Relaxed structures from a DFT study of C on O's site next to P on Si's site in SiO2 (P3221)

They can include metastable forms, forms that only their symmetry keeps from distorting, and reference structures, such as a clean host or a free molecule. Many lattices were held, and may come from another functional. Learned potentials proposed many of the starting structures, and made any amorphous part.

A supercell with the defect (1 C, 47 O, 1 P and 23 Si atoms, charge +1, net moment 2 μB), relaxed in r2SCAN:
72
Lattice="0 -8.5203 -5.416 0 8.5203 -5.416 9.8384 0 -5.416" pbc="T T T"
O 8.129 0.604 -13.815
O 6.276 -1.167 -13.258
O 8.726 3.106 -13.265
P 9.614 -4.136 -12.749
Si 7.192 0.006 -12.646
Si 9.666 4.262 -12.645
O 8.713 -3.048 -12.14
O 6.264 1.149 -11.998
O 8.743 5.419 -12.003
O 3.232 -0.653 -11.506
O 8.155 -0.591 -11.476
O 5.657 3.643 -11.438
Si 3.754 -2.029 -10.853
Si 8.673 -1.967 -10.852
Si 6.212 2.261 -10.828
Si 8.656 6.543 -10.847
O 7.727 -6.04 -10.227
O 5.209 -1.798 -10.207
O 2.823 2.404 -10.165
O 7.698 2.522 -10.233
O 7.677 -2.555 -9.743
O 2.734 -2.503 -9.676
O 7.695 6.024 -9.653
O 0.328 1.725 -9.597
O 5.285 1.724 -9.617
Si 6.232 -2.271 -9.053
Si 1.293 -2.159 -9.074
Si 8.694 2.06 -9.067
Si 8.678 -6.534 -9.014
Si 3.822 1.941 -8.976
Si 6.221 6.245 -9.021
O 0.664 -3.576 -8.456
O 5.714 4.855 -8.38
O 5.738 -3.632 -8.35
O 3.273 0.566 -8.336
O 8.21 0.745 -8.305
O 6.352 -1.092 -7.958
O 3.815 -5.375 -7.871
O 8.698 3.311 -7.943
O 1.352 -1.137 -7.839
O 3.859 3.072 -7.829
Si 4.765 -4.249 -7.215
Si 2.304 0 -7.175
Si 7.219 0.046 -7.226
Si 4.781 4.24 -7.21
O 3.814 -3.097 -6.602
O 1.356 1.149 -6.555
O 6.247 1.156 -6.581
O 3.807 5.363 -6.587
O 1.349 -7.438 -6.547
C 0.769 -4.822 -6.12
O 8.12 -0.597 -6.055
O 0.792 3.673 -6.071
O 3.2 -0.624 -5.99
O 5.733 3.665 -6.034
Si 3.761 -2.015 -5.402
Si 1.335 2.302 -5.423
Si 6.234 2.267 -5.403
Si 1.355 -6.366 -5.344
O 0.321 -1.832 -4.855
O 5.227 -1.78 -4.777
O 2.804 2.522 -4.803
O 0.286 6.833 -4.807
O 2.768 -2.562 -4.248
O 5.256 1.779 -4.214
O 0.346 1.872 -4.203
Si 1.304 -2.291 -3.637
Si 3.777 2.016 -3.612
O 0.741 -3.661 -3.007
O 3.225 0.64 -2.977
O 1.349 -1.141 -2.507
Si 2.301 -0.024 -1.834

A supercell with the defect (1 C, 47 O, 1 P and 23 Si atoms, charge +1, net moment 2 μB), relaxed in HSE06:
72
Lattice="0 -8.5203 -5.416 0 8.5203 -5.416 9.8384 0 -5.416" pbc="T T T"
O 8.135 0.613 -13.805
O 6.284 -1.157 -13.266
O 8.734 3.114 -13.273
P 9.616 -4.137 -12.751
Si 7.201 0.006 -12.646
Si 9.671 4.261 -12.643
O 8.718 -3.06 -12.129
O 6.275 1.14 -11.99
O 8.748 5.406 -11.989
O 3.24 -0.669 -11.521
O 8.162 -0.601 -11.486
O 5.66 3.631 -11.448
Si 3.75 -2.038 -10.853
Si 8.668 -1.973 -10.852
Si 6.209 2.255 -10.83
Si 8.651 6.537 -10.847
O 7.717 -6.04 -10.216
O 5.194 -1.8 -10.194
O 2.81 2.411 -10.151
O 7.686 2.521 -10.225
O 7.662 -2.553 -9.754
O 2.718 -2.5 -9.686
O 7.677 6.028 -9.665
O 0.317 1.724 -9.605
O 5.272 1.723 -9.631
Si 6.228 -2.264 -9.053
Si 1.288 -2.153 -9.073
Si 8.69 2.063 -9.07
Si 8.676 -6.53 -9.012
Si 3.82 1.947 -8.977
Si 6.214 6.253 -9.02
O 0.672 -3.563 -8.44
O 5.713 4.869 -8.371
O 5.744 -3.618 -8.337
O 3.279 0.577 -8.33
O 8.213 0.756 -8.299
O 6.359 -1.082 -7.97
O 8.706 3.317 -7.957
O 3.823 -5.363 -7.882
O 1.36 -1.125 -7.849
O 3.872 3.076 -7.836
Si 4.771 -4.247 -7.215
Si 2.312 0.001 -7.177
Si 7.227 0.045 -7.229
Si 4.788 4.238 -7.208
O 3.821 -3.106 -6.592
O 6.26 1.146 -6.571
O 3.813 5.347 -6.572
O 1.365 -7.448 -6.536
O 1.368 1.143 -6.549
C 0.767 -4.841 -6.13
O 8.129 -0.611 -6.071
O 0.795 3.662 -6.079
O 3.204 -0.635 -6.001
O 5.744 3.653 -6.046
Si 3.756 -2.021 -5.402
Si 1.333 2.297 -5.423
Si 6.234 2.262 -5.403
Si 1.354 -6.375 -5.34
O 0.307 -1.835 -4.845
O 5.21 -1.776 -4.763
O 2.791 2.524 -4.791
O 0.269 6.831 -4.794
O 2.752 -2.563 -4.26
O 5.244 1.782 -4.226
O 0.333 1.869 -4.216
Si 1.299 -2.285 -3.637
Si 3.776 2.024 -3.612
O 0.742 -3.646 -2.994
O 3.234 0.653 -2.967
O 1.359 -1.127 -2.521
Si 2.312 -0.024 -1.836

A supercell with the defect (1 C, 47 O, 1 P and 23 Si atoms, charge +1, net moment 2 μB), relaxed in PBEsol:
72
Lattice="0 -8.5203 -5.416 0 8.5203 -5.416 9.8384 0 -5.416" pbc="T T T"
O 8.125 0.579 -13.832
O 6.26 -1.184 -13.239
O 8.708 3.09 -13.243
P 9.607 -4.137 -12.743
Si 7.182 0.005 -12.646
Si 9.657 4.262 -12.647
O 8.695 -3.031 -12.156
O 6.245 1.163 -12.018
O 8.727 5.436 -12.026
O 3.227 -0.631 -11.488
O 8.15 -0.568 -11.456
O 5.653 3.667 -11.42
Si 3.759 -2.021 -10.854
Si 8.677 -1.959 -10.85
Si 6.215 2.269 -10.831
Si 8.66 6.551 -10.848
O 7.717 2.532 -10.255
O 7.745 -6.031 -10.24
O 5.229 -1.785 -10.225
O 2.842 2.418 -10.18
O 7.697 -2.566 -9.725
O 2.755 -2.513 -9.659
O 0.347 1.713 -9.574
O 5.306 1.715 -9.603
O 7.713 6.013 -9.64
Si 6.236 -2.278 -9.053
Si 1.3 -2.164 -9.071
Si 8.699 2.054 -9.072
Si 8.681 -6.543 -9.011
Si 3.828 1.935 -8.976
Si 6.225 6.236 -9.022
O 0.668 -3.594 -8.466
O 5.733 -3.655 -8.369
O 3.273 0.543 -8.356
O 5.711 4.831 -8.4
O 8.21 0.723 -8.324
O 6.334 -1.107 -7.937
O 8.678 3.302 -7.933
O 3.797 -5.392 -7.849
O 1.336 -1.147 -7.821
O 3.844 3.056 -7.808
Si 4.755 -4.248 -7.215
Si 2.299 0.003 -7.175
Si 7.212 0.047 -7.226
Si 4.774 4.239 -7.208
O 1.331 -7.423 -6.563
O 3.797 -3.08 -6.622
O 1.343 1.168 -6.575
O 6.233 1.173 -6.6
O 3.791 5.378 -6.606
C 0.75 -4.816 -6.1
O 0.79 3.7 -6.054
O 3.198 -0.599 -5.97
O 8.119 -0.573 -6.035
O 5.732 3.689 -6.014
Si 3.765 -2.007 -5.403
Si 1.342 2.314 -5.424
Si 6.238 2.275 -5.401
Si 1.359 -6.358 -5.34
O 0.342 -1.821 -4.874
O 5.246 -1.768 -4.794
O 2.824 2.539 -4.817
O 0.305 6.84 -4.822
O 2.787 -2.572 -4.232
O 5.273 1.768 -4.197
O 0.366 1.865 -4.189
Si 1.307 -2.301 -3.639
Si 3.78 2.009 -3.611
O 0.734 -3.687 -3.032
O 3.217 0.618 -2.998
O 1.33 -1.158 -2.488
Si 2.29 -0.025 -1.835

A supercell with the defect (1 C, 47 O, 1 P and 23 Si atoms, charge +1, net moment 2 μB), relaxed in RPBE:
72
Lattice="0 -8.5203 -5.416 0 8.5203 -5.416 9.8384 0 -5.416" pbc="T T T"
O 8.125 0.565 -13.843
O 6.247 -1.191 -13.229
O 8.698 3.082 -13.235
P 9.599 -4.143 -12.738
Si 7.176 0.006 -12.646
Si 9.653 4.263 -12.648
O 8.681 -3.028 -12.156
O 6.23 1.171 -12.029
O 8.713 5.447 -12.044
O 3.228 -0.609 -11.468
O 8.15 -0.551 -11.444
O 5.652 3.683 -11.409
Si 3.763 -2.013 -10.85
Si 8.665 6.556 -10.851
Si 8.681 -1.95 -10.842
Si 6.217 2.275 -10.831
O 7.761 -6.019 -10.252
O 7.73 2.54 -10.264
O 5.244 -1.775 -10.231
O 2.857 2.432 -10.195
O 7.712 -2.565 -9.704
O 2.77 -2.526 -9.645
O 0.362 1.704 -9.566
O 5.318 1.709 -9.593
O 7.723 6.007 -9.636
Si 1.303 -2.175 -9.07
Si 8.7 2.039 -9.073
Si 8.686 -6.548 -9.013
Si 6.236 -2.284 -9.046
Si 3.829 1.932 -8.978
Si 6.226 6.236 -9.027
O 0.665 -3.617 -8.476
O 5.729 -3.678 -8.385
O 3.268 0.53 -8.373
O 5.703 4.82 -8.419
O 8.202 0.691 -8.348
O 6.31 -1.125 -7.907
O 8.665 3.278 -7.91
O 3.777 -5.401 -7.835
O 1.321 -1.157 -7.813
O 3.828 3.051 -7.798
Si 4.745 -4.249 -7.215
Si 2.29 0.004 -7.18
Si 7.204 0.042 -7.223
Si 4.766 4.244 -7.213
O 1.32 -7.409 -6.578
O 3.785 -3.068 -6.635
O 1.327 1.176 -6.589
O 6.224 1.183 -6.609
O 3.778 5.392 -6.617
C 0.755 -4.8 -6.087
O 3.198 -0.579 -5.965
O 8.126 -0.555 -6.024
O 0.787 3.716 -6.039
O 5.734 3.708 -6.01
Si 3.77 -1.995 -5.406
Si 1.341 2.317 -5.424
Si 6.243 2.286 -5.403
Si 1.364 -6.351 -5.341
O 0.355 -1.806 -4.876
O 5.26 -1.748 -4.808
O 2.833 2.543 -4.826
O 0.321 6.84 -4.835
O 2.803 -2.573 -4.223
O 0.376 1.847 -4.18
O 5.286 1.769 -4.189
Si 1.314 -2.304 -3.635
Si 3.782 2.003 -3.61
O 0.742 -3.703 -3.042
O 3.225 0.597 -3.008
O 1.32 -1.167 -2.47
Si 2.288 -0.023 -1.831
